Tetragonal MnCd3Se4 from first principles

MnCd3Se4 was built from MnHg3Se4 (P-43m; itself a constructed crystal) by replacing Hg by Cd.

Method
The geometry is from r2SCAN (our DFT code, 500 eV cutoff) under symmetry constraints. Single-point runs followed with the hybrid HSE06 (VASP). Values from PBEsol (our DFT code) follow a separate relaxation.

Computing times, on virtual CPUs of a shared AMD EPYC server
Method | k-points | One run
r2SCAN (our DFT code) | 5×5×2 | 1.9 min on 2 CPUs
PBEsol (our DFT code) | 5×5×2 | 90 s on 2 CPUs
r2SCAN+rVV10 (our DFT code) | 5×5×2 | 60 s on 4 CPUs
HSE06 (VASP) | 3×3×1 | not given
HISS (our DFT code) | 4×4×2 | 2.7 min on 8 CPUs
PBEsol+DMFT (w2dynamics) | 6×6×6 | not given
One run is the wall time to compute the 16-atom cell from scratch, at fixed geometry with those k-points, plus any analysis of its bands, orbitals and charges, which differs between methods. Semilocal runs correct the energies, forces and stresses of HISS (our DFT code) for a coarse k-mesh, and a single run's time leaves them out. DMFT's k-points and times are for primitive cells, which can have fewer atoms, and one run covers its bands and all the iterations of its loop.

To within 0.02 Å, the relaxed crystal has the higher symmetry P-43m. In a test of crystals so near a higher symmetry, about one in twenty had stopped over 1 meV per atom short of its minimum. The formation energy's elemental references include antiferromagnetic fcc Mn. Bulk MnCd3Se4 was computed with one antiparallel order, which can lower its symmetry. At its relaxed geometry under PBEsol, the parallel order ends about 25 meV per magnetic atom higher, and no other order was tried.

Structure
The crystal is tetragonal (P-42m). Its 16-atom cell in POSCAR format:
MnCd3Se4
1.0
6.0662 0 0
0 6.0662 0
0 0 12.1293
Mn Se Cd
2 8 6
Direct
0 0 0
0 0 0.5
0.2423 0.2423 0.1211
0.2423 0.7577 0.3789
0.7577 0.7577 0.1211
0.7577 0.2423 0.3789
0.2423 0.2423 0.6211
0.2423 0.7577 0.8789
0.7577 0.7577 0.6211
0.7577 0.2423 0.8789
0 0.5 0.25
0.5 0 0.25
0.5 0.5 0
0 0.5 0.75
0.5 0 0.75
0.5 0.5 0.5

Properties
Band gap (eV): r2SCAN gives 1.25, HSE06 gives 1.85, PBEsol gives 0.59
Formation energy (eV/atom): r2SCAN gives −0.807, PBEsol gives −0.488
Volume per atom (Å³): r2SCAN gives 27.90, PBEsol gives 26.96
Bulk modulus (GPa): PBEsol gives 53

In r2SCAN the gap is direct; the conduction edge is mainly Cd s and Se s. Dynamical mean-field theory (PBEsol+DMFT in w2dynamics; U = 6 eV and J = 0.76 eV on Mn d; a static U of 3 eV on Se p) describes the paramagnet at 600 K. Such results depend on U and J, and a gap is typically 0.6 eV off. The paramagnet is an insulator, whose gap is set by a wide band with few states. It has a gap of about 1.4 eV and unscreened d moments of up to 4.8 μB.

Stability
At 0 K, r2SCAN finds no imaginary vibration at the zone centre.